Relaxed surfaces of ZrIr3B4 (P63/m)

Miller indices refer to the conventional cell with roughly a = 7.6 Å, c = 3.5 Å. A slab's termination, or an adsorbate's site, needn't be the most stable one. Unless it was free, the lattice is the bulk crystal's, which may come from another functional.

A (20-21) slab with H added as an adsorbate (64 B, 1 H, 48 Ir and 16 Zr atoms), relaxed in RPBE with the first 65 atoms held:
129
Lattice="10.4379 0 0 4.8277 14.2394 0 0 0 24.6884" pbc="T T F"
B 4.875 3.911 6.772
B 12.535 11.072 6.805
B 10.795 4.713 6.914
B 4.907 13.995 6.916
B 7.999 11.694 7.047
B 9.646 3.293 7.136
Ir 11.017 6.781 7.064
B 6.919 10.216 7.135
Ir 8.239 13.804 7.079
B 5.413 0.549 7.164
Ir 8.715 5.204 7.249
B 2.635 7.705 7.178
Ir 5.892 12.1 7.163
Zr 7.065 2.716 7.283
Ir 5.796 5.628 7.286
Zr 4.3 9.817 7.3
Ir 13.523 12.794 7.257
B 7.158 0.138 7.534
B 1.346 0.709 7.545
B 4.412 7.294 7.528
Zr 2.828 5.253 7.623
B 8.912 7.475 7.573
Zr 10.48 12.308 7.629
Ir 4.154 2.268 7.699
Ir 11.828 9.412 7.716
Ir 1.202 2.926 7.757
Ir 8.893 9.851 7.802
Ir 9.334 1.254 7.945
Ir 6.534 8.299 8.023
B 5.147 4.029 8.59
B 12.813 11.171 8.604
B 2.559 0.834 8.739
B 7.267 4.911 8.732
B 10.172 8.043 8.716
B 4.517 12.023 8.77
Ir 5.87 0.671 9.323
Ir 3.074 7.799 9.35
B 7.815 1.689 9.478
B 1.576 4.116 9.525
B 5.033 8.766 9.524
B 9.243 11.161 9.525
Zr 9.495 3.787 9.643
Ir 8.304 6.642 9.642
Ir 5.499 13.768 9.634
Ir 11.167 6.15 9.729
Zr 6.73 10.868 9.653
Ir 8.373 13.186 9.726
B 3.667 1.481 9.893
B 11.335 8.582 9.914
Zr 5.401 6.25 10.032
Zr 13.036 13.395 10.011
B 9.849 1.232 10.132
Ir 6.585 3.368 10.054
Ir 3.662 3.87 10.095
Ir 3.82 10.487 10.073
Ir 11.324 10.991 10.11
B 7.065 8.316 10.203
B 2.814 5.874 10.258
B 10.452 12.982 10.264
Ir 1.339 2.205 10.544
Ir 8.988 9.299 10.601
B 7.628 5.059 10.974
B 4.837 12.196 10.974
B 4.811 1.892 11.085
B 12.477 9.032 11.104
B 9.658 5.864 11.215
B 6.837 12.964 11.212
Ir 8.297 1.618 11.583
Ir 5.514 8.716 11.641
B 4.032 5.052 11.93
B 11.65 12.182 11.929
B 10.218 2.605 11.98
Ir 3.026 0.434 12.116
Ir 3.182 7.055 12.094
Ir 10.698 7.556 12.135
B 7.435 9.691 12.053
Ir 10.789 14.17 12.081
Zr 11.882 4.675 12.156
Zr 9.079 11.763 12.178
B 5.949 2.339 12.273
B 13.605 9.486 12.303
Ir 13.719 11.97 12.446
Zr 0.112 0.046 12.534
Ir 8.98 4.28 12.545
Ir 6.116 4.775 12.458
Zr 7.786 7.137 12.541
Ir 6.178 11.395 12.555
B 1.814 2.156 12.663
B 5.267 6.812 12.663
B 9.469 9.237 12.712
B 12.866 13.986 12.669
Ir 3.769 3.126 12.838
Ir 11.428 10.251 12.878
B 7.16 13.139 13.421
B 7.1 2.882 13.47
B 10.009 6.012 13.455
B 4.24 10.104 13.501
B 12.137 6.896 13.601
B 9.298 13.987 13.585
Ir 10.747 2.621 14.156
Ir 7.936 9.667 14.239
Ir 8.388 1.078 14.387
Ir 5.63 7.999 14.435
Ir 5.453 1.509 14.474
Ir 13.118 8.633 14.521
B 8.361 3.443 14.611
Zr 4.012 5.667 14.564
B 5.513 10.235 14.621
Zr 11.629 12.843 14.573
B 2.435 3.63 14.656
B 10.11 10.77 14.67
Zr 2.541 1.103 14.888
Ir 11.476 5.291 14.903
Ir 8.556 5.718 14.937
Zr 10.206 8.208 14.897
Ir 8.587 12.365 14.936
B 10.362 0.708 15.045
B 4.206 3.215 15.01
B 7.628 7.63 15.049
B 11.826 10.335 15.04
Ir 5.786 13.074 15.025
Ir 6.259 4.143 15.122
B 14.108 13.457 15.1
Ir 13.802 11.369 15.223
B 6.477 6.212 15.27
B 6.767 11.174 15.27
B 12.4 6.993 15.429
B 9.567 14.091 15.386
H 13.726 11.173 16.814

A (20-21) slab with H added as an adsorbate (64 B, 1 H, 48 Ir and 16 Zr atoms), relaxed in RPBE with the first 65 atoms held:
129
Lattice="10.4379 0 0 4.8277 14.2394 0 0 0 24.6884" pbc="T T F"
B 4.875 3.911 6.772
B 12.535 11.072 6.805
B 10.795 4.713 6.914
B 4.907 13.995 6.916
B 7.999 11.694 7.047
B 9.646 3.293 7.136
Ir 11.017 6.781 7.064
B 6.919 10.216 7.135
Ir 8.239 13.804 7.079
B 5.413 0.549 7.164
Ir 8.715 5.204 7.249
B 2.635 7.705 7.178
Ir 5.892 12.1 7.163
Zr 7.065 2.716 7.283
Ir 5.796 5.628 7.286
Zr 4.3 9.817 7.3
Ir 13.523 12.794 7.257
B 7.158 0.138 7.534
B 1.346 0.709 7.545
B 4.412 7.294 7.528
Zr 2.828 5.253 7.623
B 8.912 7.475 7.573
Zr 10.48 12.308 7.629
Ir 4.154 2.268 7.699
Ir 11.828 9.412 7.716
Ir 1.202 2.926 7.757
Ir 8.893 9.851 7.802
Ir 9.334 1.254 7.945
Ir 6.534 8.299 8.023
B 5.147 4.029 8.59
B 12.813 11.171 8.604
B 2.559 0.834 8.739
B 7.267 4.911 8.732
B 10.172 8.043 8.716
B 4.517 12.023 8.77
Ir 5.87 0.671 9.323
Ir 3.074 7.799 9.35
B 7.815 1.689 9.478
B 1.576 4.116 9.525
B 5.033 8.766 9.524
B 9.243 11.161 9.525
Zr 9.495 3.787 9.643
Ir 8.304 6.642 9.642
Ir 5.499 13.768 9.634
Ir 11.167 6.15 9.729
Zr 6.73 10.868 9.653
Ir 8.373 13.186 9.726
B 3.667 1.481 9.893
B 11.335 8.582 9.914
Zr 5.401 6.25 10.032
Zr 13.036 13.395 10.011
B 9.849 1.232 10.132
Ir 6.585 3.368 10.054
Ir 3.662 3.87 10.095
Ir 3.82 10.487 10.073
Ir 11.324 10.991 10.11
B 7.065 8.316 10.203
B 2.814 5.874 10.258
B 10.452 12.982 10.264
Ir 1.339 2.205 10.544
Ir 8.988 9.299 10.601
B 7.628 5.059 10.974
B 4.837 12.196 10.974
B 4.811 1.892 11.085
B 12.477 9.032 11.104
B 9.655 5.863 11.217
B 6.849 12.965 11.206
Ir 8.303 1.617 11.59
Ir 5.508 8.723 11.643
B 4.031 5.052 11.93
B 11.666 12.176 11.924
B 10.223 2.602 11.987
Ir 3.034 0.436 12.113
Ir 3.183 7.055 12.093
Ir 10.692 7.557 12.133
B 7.436 9.697 12.056
Ir 10.8 14.166 12.076
Zr 11.882 4.667 12.158
Zr 9.078 11.765 12.178
B 5.948 2.333 12.294
B 13.644 9.475 12.315
Zr 0.126 0.042 12.52
Ir 6.114 4.782 12.461
Zr 7.782 7.141 12.547
Ir 6.182 11.394 12.53
Ir 13.743 11.947 12.459
Ir 8.984 4.276 12.553
B 1.823 2.15 12.665
B 5.268 6.825 12.678
B 9.465 9.243 12.71
B 12.88 13.983 12.663
Ir 3.779 3.123 12.841
Ir 11.421 10.245 12.859
B 7.171 13.13 13.42
B 7.123 2.875 13.492
B 10.009 6.014 13.454
B 12.128 6.893 13.592
B 4.375 10.03 13.563
B 9.309 14.001 13.577
Ir 10.757 2.583 14.165
Ir 7.939 9.696 14.244
Ir 8.41 1.037 14.392
Ir 5.615 8.046 14.434
Ir 5.481 1.511 14.47
Ir 13.128 8.656 14.487
B 8.376 3.47 14.621
B 2.426 3.612 14.649
Zr 4.005 5.675 14.564
B 5.66 10.514 14.643
B 10.081 10.766 14.639
Zr 11.621 12.835 14.555
Zr 2.559 1.077 14.886
Ir 11.478 5.285 14.895
Ir 8.544 5.742 14.93
Zr 10.196 8.203 14.902
Ir 8.582 12.366 14.917
B 10.407 0.626 15.033
B 4.21 3.209 15.01
B 11.841 10.356 15.024
Ir 5.773 12.933 14.979
Ir 6.254 4.16 15.117
B 7.614 7.673 15.056
Ir 13.844 11.34 15.108
B 14.108 13.433 15.128
B 6.466 6.243 15.242
B 12.389 7.008 15.402
B 9.55 14.085 15.378
B 6.861 11.06 15.792
H 6.907 10.807 16.968

A (20-21) slab with H added as an adsorbate (64 B, 1 H, 48 Ir and 16 Zr atoms), relaxed in RPBE with the first 65 atoms held:
129
Lattice="10.4379 0 0 4.8277 14.2394 0 0 0 24.6884" pbc="T T F"
B 4.875 3.911 6.772
B 12.535 11.072 6.805
B 10.795 4.713 6.914
B 4.907 13.995 6.916
B 7.999 11.694 7.047
B 9.646 3.293 7.136
Ir 11.017 6.781 7.064
B 6.919 10.216 7.135
Ir 8.239 13.804 7.079
B 5.413 0.549 7.164
Ir 8.715 5.204 7.249
B 2.635 7.705 7.178
Ir 5.892 12.1 7.163
Zr 7.065 2.716 7.283
Ir 5.796 5.628 7.286
Zr 4.3 9.817 7.3
Ir 13.523 12.794 7.257
B 7.158 0.138 7.534
B 1.346 0.709 7.545
B 4.412 7.294 7.528
Zr 2.828 5.253 7.623
B 8.912 7.475 7.573
Zr 10.48 12.308 7.629
Ir 4.154 2.268 7.699
Ir 11.828 9.412 7.716
Ir 1.202 2.926 7.757
Ir 8.893 9.851 7.802
Ir 9.334 1.254 7.945
Ir 6.534 8.299 8.023
B 5.147 4.029 8.59
B 12.813 11.171 8.604
B 2.559 0.834 8.739
B 7.267 4.911 8.732
B 10.172 8.043 8.716
B 4.517 12.023 8.77
Ir 5.87 0.671 9.323
Ir 3.074 7.799 9.35
B 7.815 1.689 9.478
B 1.576 4.116 9.525
B 5.033 8.766 9.524
B 9.243 11.161 9.525
Zr 9.495 3.787 9.643
Ir 8.304 6.642 9.642
Ir 5.499 13.768 9.634
Ir 11.167 6.15 9.729
Zr 6.73 10.868 9.653
Ir 8.373 13.186 9.726
B 3.667 1.481 9.893
B 11.335 8.582 9.914
Zr 5.401 6.25 10.032
Zr 13.036 13.395 10.011
B 9.849 1.232 10.132
Ir 6.585 3.368 10.054
Ir 3.662 3.87 10.095
Ir 3.82 10.487 10.073
Ir 11.324 10.991 10.11
B 7.065 8.316 10.203
B 2.814 5.874 10.258
B 10.452 12.982 10.264
Ir 1.339 2.205 10.544
Ir 8.988 9.299 10.601
B 7.628 5.059 10.974
B 4.837 12.196 10.974
B 4.811 1.892 11.085
B 12.477 9.032 11.104
B 9.674 5.88 11.217
B 6.823 12.984 11.207
Ir 8.299 1.627 11.588
Ir 5.513 8.708 11.643
B 4.052 5.041 11.931
B 11.645 12.167 11.941
B 10.225 2.61 11.984
B 7.42 9.687 12.042
Ir 3.027 0.45 12.105
Ir 3.196 7.038 12.072
Zr 9.04 11.8 12.093
Ir 10.79 14.166 12.081
Zr 11.896 4.671 12.156
Ir 10.716 7.585 12.151
B 5.96 2.336 12.272
B 13.582 9.43 12.31
Zr 0.114 0.06 12.537
Ir 8.994 4.292 12.54
Ir 6.136 4.755 12.463
Zr 7.802 7.135 12.543
Ir 6.177 11.402 12.542
Ir 13.722 11.975 12.456
B 5.277 6.779 12.643
B 1.814 2.162 12.665
B 9.491 9.262 12.734
B 12.868 14.003 12.661
Ir 3.787 3.119 12.839
Ir 11.406 10.305 13.1
B 4.323 10.093 13.366
B 7.144 13.157 13.396
B 7.128 2.87 13.469
B 10.037 6.017 13.454
B 12.177 6.894 13.598
B 9.29 13.985 13.575
Ir 10.749 2.633 14.163
Ir 7.908 9.662 14.242
B 9.75 10.748 14.283
Ir 8.39 1.065 14.385
Ir 5.66 7.927 14.428
Ir 5.469 1.479 14.479
Ir 13.294 8.595 14.47
Zr 11.663 12.85 14.547
B 8.406 3.439 14.612
Zr 4.044 5.634 14.567
B 2.444 3.624 14.651
B 5.467 10.079 14.657
Zr 2.56 1.118 14.887
Ir 11.51 5.293 14.896
Ir 8.607 5.717 14.95
Zr 10.289 8.173 14.927
Ir 8.547 12.363 14.906
B 4.234 3.19 15.011
B 7.666 7.613 15.046
Ir 5.796 13.108 15.031
B 10.363 0.736 15.065
Ir 6.304 4.107 15.136
Ir 14.027 11.35 15.078
B 14.129 13.481 15.142
B 6.667 11.17 15.239
B 6.522 6.171 15.282
B 12.216 10.243 15.266
B 12.466 6.988 15.407
B 9.571 14.056 15.379
H 11.378 10.134 16.186

A (20-21) slab with S added as an adsorbate (64 B, 48 Ir, 1 S and 16 Zr atoms), relaxed in RPBE with the first 65 atoms held:
129
Lattice="10.4379 0 0 4.8277 14.2394 0 0 0 24.6884" pbc="T T F"
B 4.875 3.911 6.772
B 12.535 11.072 6.805
B 10.795 4.713 6.914
B 4.907 13.995 6.916
B 7.999 11.694 7.047
B 9.646 3.293 7.136
Ir 11.017 6.781 7.064
B 6.919 10.216 7.135
Ir 8.239 13.804 7.079
B 5.413 0.549 7.164
Ir 8.715 5.204 7.249
B 2.635 7.705 7.178
Ir 5.892 12.1 7.163
Zr 7.065 2.716 7.283
Ir 5.796 5.628 7.286
Zr 4.3 9.817 7.3
Ir 13.523 12.794 7.257
B 7.158 0.138 7.534
B 1.346 0.709 7.545
B 4.412 7.294 7.528
Zr 2.828 5.253 7.623
B 8.912 7.475 7.573
Zr 10.48 12.308 7.629
Ir 4.154 2.268 7.699
Ir 11.828 9.412 7.716
Ir 1.202 2.926 7.757
Ir 8.893 9.851 7.802
Ir 9.334 1.254 7.945
Ir 6.534 8.299 8.023
B 5.147 4.029 8.59
B 12.813 11.171 8.604
B 2.559 0.834 8.739
B 7.267 4.911 8.732
B 10.172 8.043 8.716
B 4.517 12.023 8.77
Ir 5.87 0.671 9.323
Ir 3.074 7.799 9.35
B 7.815 1.689 9.478
B 1.576 4.116 9.525
B 5.033 8.766 9.524
B 9.243 11.161 9.525
Zr 9.495 3.787 9.643
Ir 8.304 6.642 9.642
Ir 5.499 13.768 9.634
Ir 11.167 6.15 9.729
Zr 6.73 10.868 9.653
Ir 8.373 13.186 9.726
B 3.667 1.481 9.893
B 11.335 8.582 9.914
Zr 5.401 6.25 10.032
Zr 13.036 13.395 10.011
B 9.849 1.232 10.132
Ir 6.585 3.368 10.054
Ir 3.662 3.87 10.095
Ir 3.82 10.487 10.073
Ir 11.324 10.991 10.11
B 7.065 8.316 10.203
B 2.814 5.874 10.258
B 10.452 12.982 10.264
Ir 1.339 2.205 10.544
Ir 8.988 9.299 10.601
B 7.628 5.059 10.974
B 4.837 12.196 10.974
B 4.811 1.892 11.085
B 12.477 9.032 11.104
B 9.675 5.878 11.217
B 6.84 12.979 11.213
Ir 8.298 1.624 11.589
Ir 5.519 8.712 11.643
B 4.049 5.045 11.929
B 11.647 12.167 11.948
B 10.224 2.612 11.98
B 7.43 9.696 12.041
Ir 3.029 0.461 12.097
Ir 3.192 7.042 12.076
Ir 10.796 14.166 12.083
Zr 11.897 4.676 12.154
Ir 10.713 7.58 12.157
Zr 9.071 11.778 12.157
B 5.96 2.338 12.269
B 13.529 9.441 12.343
Zr 0.114 0.066 12.535
Ir 8.988 4.289 12.536
Ir 6.135 4.753 12.459
Zr 7.804 7.134 12.538
Ir 6.174 11.401 12.542
Ir 13.721 11.974 12.454
B 5.274 6.774 12.628
B 1.81 2.168 12.662
B 9.477 9.249 12.743
B 12.864 13.994 12.674
Ir 3.784 3.127 12.84
Ir 11.415 10.294 13.057
B 4.338 10.099 13.312
B 10.033 6.007 13.445
B 7.131 13.169 13.379
B 7.13 2.877 13.461
B 12.175 6.907 13.605
B 9.291 14.004 13.566
Ir 10.741 2.654 14.16
Ir 7.887 9.667 14.24
Ir 8.389 1.064 14.386
Ir 5.673 7.911 14.409
Ir 5.477 1.497 14.471
Ir 13.322 8.586 14.485
B 8.406 3.428 14.61
Zr 4.047 5.638 14.566
B 5.494 10.039 14.633
B 9.851 10.742 14.561
Zr 11.643 12.829 14.589
B 2.448 3.643 14.658
Zr 2.567 1.15 14.883
Ir 11.511 5.307 14.898
Ir 8.612 5.706 14.949
Zr 10.234 8.177 14.936
Ir 8.508 12.413 14.883
B 4.242 3.203 15.011
B 7.671 7.608 15.047
Ir 5.81 13.162 15.044
B 10.362 0.761 15.064
Ir 6.312 4.107 15.133
Ir 14.151 11.351 15.055
B 14.134 13.484 15.131
B 12.338 10.329 15.194
B 6.631 11.201 15.209
B 6.53 6.164 15.28
B 12.466 7.003 15.41
B 9.558 14.081 15.359
S 10.815 10.483 16.313

A (20-21) slab with S added as an adsorbate (64 B, 48 Ir, 1 S and 16 Zr atoms), relaxed in RPBE with the first 65 atoms held:
129
Lattice="10.4379 0 0 4.8277 14.2394 0 0 0 24.6884" pbc="T T F"
B 4.875 3.911 6.772
B 12.535 11.072 6.805
B 10.795 4.713 6.914
B 4.907 13.995 6.916
B 7.999 11.694 7.047
B 9.646 3.293 7.136
Ir 11.017 6.781 7.064
B 6.919 10.216 7.135
Ir 8.239 13.804 7.079
B 5.413 0.549 7.164
Ir 8.715 5.204 7.249
B 2.635 7.705 7.178
Ir 5.892 12.1 7.163
Zr 7.065 2.716 7.283
Ir 5.796 5.628 7.286
Zr 4.3 9.817 7.3
Ir 13.523 12.794 7.257
B 7.158 0.138 7.534
B 1.346 0.709 7.545
B 4.412 7.294 7.528
Zr 2.828 5.253 7.623
B 8.912 7.475 7.573
Zr 10.48 12.308 7.629
Ir 4.154 2.268 7.699
Ir 11.828 9.412 7.716
Ir 1.202 2.926 7.757
Ir 8.893 9.851 7.802
Ir 9.334 1.254 7.945
Ir 6.534 8.299 8.023
B 5.147 4.029 8.59
B 12.813 11.171 8.604
B 2.559 0.834 8.739
B 7.267 4.911 8.732
B 10.172 8.043 8.716
B 4.517 12.023 8.77
Ir 5.87 0.671 9.323
Ir 3.074 7.799 9.35
B 7.815 1.689 9.478
B 1.576 4.116 9.525
B 5.033 8.766 9.524
B 9.243 11.161 9.525
Zr 9.495 3.787 9.643
Ir 8.304 6.642 9.642
Ir 5.499 13.768 9.634
Ir 11.167 6.15 9.729
Zr 6.73 10.868 9.653
Ir 8.373 13.186 9.726
B 3.667 1.481 9.893
B 11.335 8.582 9.914
Zr 5.401 6.25 10.032
Zr 13.036 13.395 10.011
B 9.849 1.232 10.132
Ir 6.585 3.368 10.054
Ir 3.662 3.87 10.095
Ir 3.82 10.487 10.073
Ir 11.324 10.991 10.11
B 7.065 8.316 10.203
B 2.814 5.874 10.258
B 10.452 12.982 10.264
Ir 1.339 2.205 10.544
Ir 8.988 9.299 10.601
B 7.628 5.059 10.974
B 4.837 12.196 10.974
B 4.811 1.892 11.085
B 12.477 9.032 11.104
B 9.636 5.846 11.225
B 6.851 12.969 11.211
Ir 8.301 1.615 11.584
Ir 5.507 8.728 11.632
B 4.016 5.052 11.928
B 11.669 12.18 11.925
B 10.212 2.601 11.984
B 7.438 9.695 12.047
Ir 3.05 0.437 12.112
Ir 3.17 7.054 12.094
Ir 10.68 7.551 12.13
Ir 10.801 14.176 12.069
Zr 11.871 4.674 12.166
Zr 9.084 11.776 12.173
B 5.957 2.353 12.302
B 13.618 9.46 12.296
Zr 0.133 0.042 12.52
Ir 6.094 4.798 12.451
Zr 7.774 7.144 12.549
Ir 6.184 11.402 12.539
Ir 13.753 11.943 12.46
Ir 8.986 4.278 12.6
B 12.877 13.955 12.626
B 1.839 2.147 12.652
B 5.253 6.831 12.667
B 9.467 9.241 12.702
Ir 3.779 3.124 12.853
Ir 11.414 10.253 12.86
B 7.179 13.138 13.419
B 7.128 2.948 13.494
B 9.971 6.025 13.49
B 4.3 10.052 13.484
B 12.102 6.89 13.592
B 9.33 14.009 13.587
Ir 10.769 2.568 14.145
Ir 7.947 9.704 14.222
Ir 8.422 0.952 14.358
Ir 5.592 8.079 14.415
Ir 5.487 1.529 14.47
Ir 13.094 8.646 14.491
B 2.413 3.634 14.631
Zr 3.965 5.701 14.573
B 10.117 10.781 14.646
Zr 11.633 12.845 14.559
B 8.48 3.187 14.661
B 5.502 10.355 14.656
Zr 2.573 1.086 14.893
Ir 11.457 5.294 14.91
Zr 10.2 8.22 14.903
Ir 8.611 12.385 14.935
B 10.404 0.648 15.028
B 4.239 3.243 14.994
B 7.608 7.73 15.039
B 11.852 10.37 15.03
Ir 5.805 13.005 15.023
Ir 6.193 4.228 15.141
Ir 8.568 5.908 15.058
Ir 13.864 11.318 15.131
B 14.139 13.401 15.13
B 6.422 6.306 15.184
B 6.843 11.16 15.339
B 12.394 7.002 15.417
B 9.603 14.105 15.39
S 8.299 3.884 16.39

A (20-21) slab (64 B, 48 Ir and 16 Zr atoms), relaxed in RPBE with the first 65 atoms held:
128
Lattice="10.4379 0 0 4.8277 14.2394 0 0 0 24.6884" pbc="T T F"
B 4.875 3.911 6.772
B 12.535 11.072 6.805
B 10.795 4.713 6.914
B 4.907 13.995 6.916
B 7.999 11.694 7.047
B 9.646 3.293 7.136
Ir 11.017 6.781 7.064
B 6.919 10.216 7.135
Ir 8.239 13.804 7.079
B 5.413 0.549 7.164
Ir 8.715 5.204 7.249
B 2.635 7.705 7.178
Ir 5.892 12.1 7.163
Zr 7.065 2.716 7.283
Ir 5.796 5.628 7.286
Zr 4.3 9.817 7.3
Ir 13.523 12.794 7.257
B 7.158 0.138 7.534
B 1.346 0.709 7.545
B 4.412 7.294 7.528
Zr 2.828 5.253 7.623
B 8.912 7.475 7.573
Zr 10.48 12.308 7.629
Ir 4.154 2.268 7.699
Ir 11.828 9.412 7.716
Ir 1.202 2.926 7.757
Ir 8.893 9.851 7.802
Ir 9.334 1.254 7.945
Ir 6.534 8.299 8.023
B 5.147 4.029 8.59
B 12.813 11.171 8.604
B 2.559 0.834 8.739
B 7.267 4.911 8.732
B 10.172 8.043 8.716
B 4.517 12.023 8.77
Ir 5.87 0.671 9.323
Ir 3.074 7.799 9.35
B 7.815 1.689 9.478
B 1.576 4.116 9.525
B 5.033 8.766 9.524
B 9.243 11.161 9.525
Zr 9.495 3.787 9.643
Ir 8.304 6.642 9.642
Ir 5.499 13.768 9.634
Ir 11.167 6.15 9.729
Zr 6.73 10.868 9.653
Ir 8.373 13.186 9.726
B 3.667 1.481 9.893
B 11.335 8.582 9.914
Zr 5.401 6.25 10.032
Zr 13.036 13.395 10.011
B 9.849 1.232 10.132
Ir 6.585 3.368 10.054
Ir 3.662 3.87 10.095
Ir 3.82 10.487 10.073
Ir 11.324 10.991 10.11
B 7.065 8.316 10.203
B 2.814 5.874 10.258
B 10.452 12.982 10.264
Ir 1.339 2.205 10.544
Ir 8.988 9.299 10.601
B 7.628 5.059 10.974
B 4.837 12.196 10.974
B 4.811 1.892 11.085
B 12.477 9.032 11.104
B 9.66 5.866 11.215
B 6.841 12.968 11.214
Ir 8.3 1.626 11.587
Ir 5.512 8.719 11.645
B 4.037 5.05 11.93
B 11.664 12.181 11.924
B 10.223 2.608 11.985
Ir 3.03 0.438 12.115
Ir 3.188 7.053 12.093
Ir 10.703 7.557 12.135
B 7.438 9.693 12.057
Ir 10.791 14.172 12.078
Zr 11.887 4.674 12.157
Zr 9.081 11.769 12.177
B 5.953 2.343 12.274
B 13.623 9.441 12.294
Zr 0.121 0.057 12.536
Ir 8.982 4.281 12.545
Ir 6.121 4.774 12.459
Zr 7.792 7.136 12.545
Ir 13.742 11.978 12.462
Ir 6.179 11.397 12.556
B 1.817 2.159 12.664
B 5.273 6.808 12.663
B 9.472 9.234 12.711
B 12.873 14.004 12.662
Ir 3.776 3.125 12.839
Ir 11.419 10.252 12.866
B 4.293 10.093 13.446
B 7.163 13.141 13.419
B 7.116 2.881 13.47
B 10.021 6.013 13.456
B 12.142 6.894 13.598
B 9.304 13.991 13.585
Ir 10.755 2.629 14.165
Ir 7.954 9.669 14.245
Ir 8.397 1.074 14.387
Ir 5.652 7.993 14.432
Ir 5.46 1.511 14.473
Ir 13.133 8.656 14.489
B 8.375 3.446 14.614
Zr 4.023 5.67 14.565
B 5.506 10.208 14.642
Zr 11.637 12.857 14.56
B 2.444 3.632 14.662
B 10.136 10.79 14.657
Zr 2.551 1.109 14.887
Ir 11.494 5.296 14.903
Ir 8.578 5.719 14.942
Zr 10.223 8.21 14.906
Ir 8.595 12.368 14.932
B 4.22 3.22 15.011
B 11.879 10.379 15.025
Ir 5.786 13.069 15.026
B 10.369 0.711 15.054
Ir 6.275 4.142 15.124
B 7.645 7.628 15.055
Ir 13.883 11.357 15.108
B 14.117 13.468 15.139
B 6.495 6.208 15.276
B 6.768 11.171 15.269
B 12.414 7.012 15.417
B 9.583 14.09 15.385
